Relaxed structures from a DFT study of AlH(CH3) adsorbed on Al/Ni-terminated NiAl(110) precovered with 7.5 Cl per nm²

They can include metastable forms and reference structures, such as a clean host or a free molecule. Learned potentials proposed many of the starting structures, and made any amorphous part.

A slab (Al33CCl7H4Ni32), relaxed in rev-vdW-DF2 with the first 32 atoms held:
77
Lattice="9.9787 0 0 -3.3262 9.408 0 0 0 25" pbc="T T F"
Ni 0 0 6
Al 2.495 0 6
Ni 4.989 0 6
Al 7.484 0 6
Al -0.832 2.352 6
Ni 1.663 2.352 6
Al 4.158 2.352 6
Ni 6.652 2.352 6
Ni -1.663 4.704 6
Al 0.832 4.704 6
Ni 3.326 4.704 6
Al 5.821 4.704 6
Al -2.495 7.056 6
Ni 0 7.056 6
Al 2.495 7.056 6
Ni 4.989 7.056 6
Al 0.832 1.176 8.037
Ni 3.326 1.176 8.037
Al 5.821 1.176 8.037
Ni 8.316 1.176 8.037
Ni 0 3.528 8.037
Al 2.495 3.528 8.037
Ni 4.989 3.528 8.037
Al 7.484 3.528 8.037
Al -0.832 5.88 8.037
Ni 1.663 5.88 8.037
Al 4.158 5.88 8.037
Ni 6.653 5.88 8.037
Ni -1.663 8.232 8.037
Al 0.832 8.232 8.037
Ni 3.326 8.232 8.037
Al 5.821 8.232 8.037
Al 9.125 2.334 10.008
Al 4.149 2.362 10.049
Al 0.85 4.733 10.018
Al 5.829 4.689 10.007
Al -2.481 7.072 9.964
Al 2.479 7.053 10.008
Al 4.129 9.407 10.045
Al 2.49 0.009 10.058
Ni 1.653 2.356 10.111
Ni -1.653 4.719 10.082
Ni 3.33 4.72 10.116
Ni 0.034 7.087 10.146
Ni 4.991 7.054 10.05
Ni 6.638 9.389 10.11
Ni 4.98 0.012 10.176
Ni 6.611 2.301 10.17
Ni 0.033 3.507 11.837
Ni 6.72 5.916 11.826
Ni 8.28 1.185 11.946
Ni 5.071 3.53 11.947
Ni -1.706 8.171 11.922
Ni 3.363 1.185 11.974
Ni 3.253 8.142 11.978
Al 7.504 3.54 12.115
Al 2.461 3.567 12.147
Al -0.753 5.841 12.108
Ni 1.743 5.905 12.064
Al 4.212 5.893 12.098
Al 5.673 8.256 12.125
Al 0.862 1.155 12.158
Al 0.743 8.28 12.256
Al 5.854 1.125 12.432
H 1.751 5.523 13.574
Cl 7.014 7.353 13.801
Cl 9.437 1.073 13.985
Cl 2.641 2.17 13.991
Cl -1.158 4.368 13.978
Cl 4.807 4.67 13.975
Al 2.539 7.203 14.121
Cl 6.035 1.343 14.61
Cl 0.459 8.075 14.634
H 4.556 7.087 15.729
C 3.462 7.073 15.837
H 3.18 6.153 16.371
H 3.162 7.939 16.447

A slab (Al33CCl7H4Ni32), relaxed in rev-vdW-DF2 with the first 32 atoms held:
77
Lattice="9.9787 0 0 -3.3262 9.408 0 0 0 25" pbc="T T F"
Ni 0 0 6
Al 2.495 0 6
Ni 4.989 0 6
Al 7.484 0 6
Al -0.832 2.352 6
Ni 1.663 2.352 6
Al 4.158 2.352 6
Ni 6.652 2.352 6
Ni -1.663 4.704 6
Al 0.832 4.704 6
Ni 3.326 4.704 6
Al 5.821 4.704 6
Al -2.495 7.056 6
Ni 0 7.056 6
Al 2.495 7.056 6
Ni 4.989 7.056 6
Al 0.832 1.176 8.037
Ni 3.326 1.176 8.037
Al 5.821 1.176 8.037
Ni 8.316 1.176 8.037
Ni 0 3.528 8.037
Al 2.495 3.528 8.037
Ni 4.989 3.528 8.037
Al 7.484 3.528 8.037
Al -0.832 5.88 8.037
Ni 1.663 5.88 8.037
Al 4.158 5.88 8.037
Ni 6.653 5.88 8.037
Ni -1.663 8.232 8.037
Al 0.832 8.232 8.037
Ni 3.326 8.232 8.037
Al 5.821 8.232 8.037
Al 2.497 0.023 10.029
Al 9.123 2.343 10.011
Al 4.141 2.37 10.045
Al 0.848 4.716 10.038
Al 5.829 4.695 10.026
Al 2.484 7.045 10.011
Ni 5.003 7.033 10.049
Al -2.466 7.055 9.966
Al 4.137 9.392 10.024
Ni 4.987 0.018 10.146
Ni 1.635 2.369 10.118
Ni -1.656 4.712 10.11
Ni 3.328 4.737 10.142
Ni 0.05 7.075 10.134
Ni 6.646 9.385 10.088
Ni 6.605 2.315 10.164
Ni 8.27 1.15 11.882
Ni -0.005 3.488 11.91
Ni 6.695 5.963 11.882
Ni -1.688 8.229 11.859
Ni 3.342 1.187 11.954
Ni 5.033 3.529 11.954
Ni 3.265 8.142 11.954
Al 7.466 3.52 12.137
Al 2.45 3.564 12.149
Al -0.724 5.849 12.103
Ni 1.727 5.912 12.097
Al 4.228 5.907 12.147
Al 5.723 8.242 12.111
Al 0.835 1.14 12.161
Al 0.772 8.301 12.229
Al 5.835 1.135 12.386
H 1.691 5.606 13.623
Cl -2.121 6.681 13.782
Cl 9.45 0.253 13.995
Cl 2.457 2.083 13.987
Cl -1.121 3.588 13.984
Cl 4.72 4.596 14.011
Al 2.565 7.244 14.123
Cl 6.109 1.37 14.553
Cl 0.572 8.234 14.635
H 4.631 7.042 15.673
C 3.544 7.129 15.811
H 3.204 6.268 16.408
H 3.339 8.05 16.377

A slab (Al33CCl7H4Ni32), relaxed in rev-vdW-DF2 with the first 32 atoms held:
77
Lattice="9.9787 0 0 -3.3262 9.408 0 0 0 25" pbc="T T F"
Ni 0 0 6
Al 2.495 0 6
Ni 4.989 0 6
Al 7.484 0 6
Al -0.832 2.352 6
Ni 1.663 2.352 6
Al 4.158 2.352 6
Ni 6.652 2.352 6
Ni -1.663 4.704 6
Al 0.832 4.704 6
Ni 3.326 4.704 6
Al 5.821 4.704 6
Al -2.495 7.056 6
Ni 0 7.056 6
Al 2.495 7.056 6
Ni 4.989 7.056 6
Al 0.832 1.176 8.037
Ni 3.326 1.176 8.037
Al 5.821 1.176 8.037
Ni 8.316 1.176 8.037
Ni 0 3.528 8.037
Al 2.495 3.528 8.037
Ni 4.989 3.528 8.037
Al 7.484 3.528 8.037
Al -0.832 5.88 8.037
Ni 1.663 5.88 8.037
Al 4.158 5.88 8.037
Ni 6.653 5.88 8.037
Ni -1.663 8.232 8.037
Al 0.832 8.232 8.037
Ni 3.326 8.232 8.037
Al 5.821 8.232 8.037
Al 2.478 0.011 10.018
Al 9.147 2.329 9.982
Al 4.155 2.373 9.996
Al 0.848 4.739 10.034
Al 5.835 4.708 10.02
Al 2.488 7.043 10.025
Al -2.48 7.055 10.029
Al 4.141 9.375 10.049
Ni 4.957 0.007 10.064
Ni 6.646 2.325 10.09
Ni 1.66 2.38 10.099
Ni -1.649 4.699 10.092
Ni 0.025 7.088 10.136
Ni 6.625 9.353 10.147
Ni 3.339 4.746 10.166
Ni 4.993 7.054 10.16
Ni 3.356 1.229 11.89
Ni 8.284 1.171 11.881
Ni -0.031 3.532 11.861
Ni 4.985 3.524 11.885
Ni 6.641 5.927 11.924
Ni -1.716 8.284 11.943
Ni 3.239 8.141 11.999
Al 0.838 1.174 12.095
Al 7.446 3.542 12.108
Al -0.794 5.87 12.127
Ni 1.65 5.949 12.1
Al 5.853 1.081 12.168
Al 2.447 3.605 12.155
Al 0.808 8.314 12.163
Al 4.224 5.833 12.255
Al 5.74 8.242 12.397
H 1.33 5.792 13.611
Cl -0.515 2.2 13.769
Cl 7.764 5.319 13.93
Cl 2.709 2.212 13.973
Cl 5.956 2.597 13.964
Cl -0.615 8.206 14.006
Al 2.617 7.137 14.147
Cl 4.137 5.488 14.64
Cl 5.858 8.396 14.588
H 1.736 8.998 15.707
C 2.17 7.997 15.842
H 1.458 7.39 16.422
H 3.1 8.096 16.423

A slab (Al33CCl7H4Ni32), relaxed in rev-vdW-DF2 with the first 32 atoms held:
77
Lattice="9.9787 0 0 -3.3262 9.408 0 0 0 25" pbc="T T F"
Ni 0 0 6
Al 2.495 0 6
Ni 4.989 0 6
Al 7.484 0 6
Al -0.832 2.352 6
Ni 1.663 2.352 6
Al 4.158 2.352 6
Ni 6.652 2.352 6
Ni -1.663 4.704 6
Al 0.832 4.704 6
Ni 3.326 4.704 6
Al 5.821 4.704 6
Al -2.495 7.056 6
Ni 0 7.056 6
Al 2.495 7.056 6
Ni 4.989 7.056 6
Al 0.832 1.176 8.037
Ni 3.326 1.176 8.037
Al 5.821 1.176 8.037
Ni 8.316 1.176 8.037
Ni 0 3.528 8.037
Al 2.495 3.528 8.037
Ni 4.989 3.528 8.037
Al 7.484 3.528 8.037
Al -0.832 5.88 8.037
Ni 1.663 5.88 8.037
Al 4.158 5.88 8.037
Ni 6.653 5.88 8.037
Ni -1.663 8.232 8.037
Al 0.832 8.232 8.037
Ni 3.326 8.232 8.037
Al 5.821 8.232 8.037
Al 7.485 0.019 10.002
Al 4.147 2.345 10.048
Al 9.132 2.346 9.983
Al 0.847 4.685 10.026
Al 5.808 4.722 10.002
Al -2.478 7.046 10.019
Al 2.49 7.053 10.005
Ni 4.981 0.006 10.113
Ni 1.633 2.327 10.123
Ni 6.628 2.352 10.101
Ni 3.347 4.72 10.105
Ni 8.304 4.706 10.11
Ni 0.037 7.065 10.134
Ni 5.019 7.096 10.087
Al -0.835 9.399 10.059
Ni 6.655 9.375 10.146
Ni 8.311 1.168 11.883
Ni -0.026 3.444 11.903
Ni 5.008 3.533 11.94
Ni 1.683 5.879 11.94
Ni 6.639 5.876 11.914
Ni 3.354 8.243 11.893
Ni 3.355 1.178 11.976
Ni -1.722 8.171 11.95
Al 2.522 3.5 12.112
Al 7.451 3.527 12.077
Al -0.761 5.833 12.08
Al 4.124 5.99 12.105
Al 0.831 1.137 12.158
Al 0.887 8.233 12.213
Al 5.818 1.176 12.267
Al 5.76 8.283 12.349
Cl 5.289 4.967 13.85
Cl 8.697 3.092 13.937
H 0.988 8.255 13.895
Cl 2.125 1.143 14.042
Cl 1.92 4.67 13.988
Cl -1.516 6.807 13.962
Al 2.814 8.277 14.236
Cl 5.871 1.147 14.645
Cl 5.618 8.588 14.572
H 3.535 6.462 15.92
C 2.826 7.301 15.931
H 1.826 6.918 16.179
H 3.141 8 16.722

A slab (Al32Cl7Ni32), relaxed in rev-vdW-DF2 with the first 32 atoms held:
71
Lattice="9.9787 0 0 -3.3262 9.408 0 0 0 25" pbc="T T F"
Ni 0 0 6
Al 2.495 0 6
Ni 4.989 0 6
Al 7.484 0 6
Al -0.832 2.352 6
Ni 1.663 2.352 6
Al 4.158 2.352 6
Ni 6.652 2.352 6
Ni -1.663 4.704 6
Al 0.832 4.704 6
Ni 3.326 4.704 6
Al 5.821 4.704 6
Al -2.495 7.056 6
Ni 0 7.056 6
Al 2.495 7.056 6
Ni 4.989 7.056 6
Al 0.832 1.176 8.037
Ni 3.326 1.176 8.037
Al 5.821 1.176 8.037
Ni 8.316 1.176 8.037
Ni 0 3.528 8.037
Al 2.495 3.528 8.037
Ni 4.989 3.528 8.037
Al 7.484 3.528 8.037
Al -0.832 5.88 8.037
Ni 1.663 5.88 8.037
Al 4.158 5.88 8.037
Ni 6.653 5.88 8.037
Ni -1.663 8.232 8.037
Al 0.832 8.232 8.037
Ni 3.326 8.232 8.037
Al 5.821 8.232 8.037
Al 2.485 0.023 10.025
Al 7.447 0.002 10.021
Al 9.133 2.361 10.008
Al 0.826 4.722 10.011
Al 5.789 4.711 10.03
Al 2.472 7.086 10.041
Al 7.471 7.07 9.975
Ni 4.979 0.038 10.148
Ni 1.637 2.362 10.118
Al 4.13 2.381 10.068
Ni 6.625 2.352 10.108
Ni 3.317 4.736 10.145
Ni 8.287 4.705 10.086
Ni -0.01 7.07 10.089
Ni 4.97 7.071 10.127
Ni 6.624 9.398 10.108
Ni 8.251 1.217 11.883
Ni 0.012 3.541 11.894
Ni 6.71 5.893 11.867
Ni -1.685 8.239 11.884
Ni 3.31 1.146 11.985
Ni 5.035 3.546 12.011
Ni 1.687 5.86 11.955
Ni 3.343 8.216 11.991
Al 7.462 3.535 12.145
Al -0.807 5.867 12.089
Al 0.779 8.257 12.147
Al 0.823 1.176 12.161
Al 5.788 1.22 12.212
Al 2.453 3.539 12.161
Al 4.13 5.917 12.195
Al 5.779 8.261 12.167
Cl 7.141 7.167 13.825
Cl 9.281 0.735 13.947
Cl 2.509 2.065 14.027
Cl -1.182 3.958 13.991
Cl 0.671 6.656 13.954
Cl 4.625 4.678 14.069
Cl 2.707 9.263 14.063
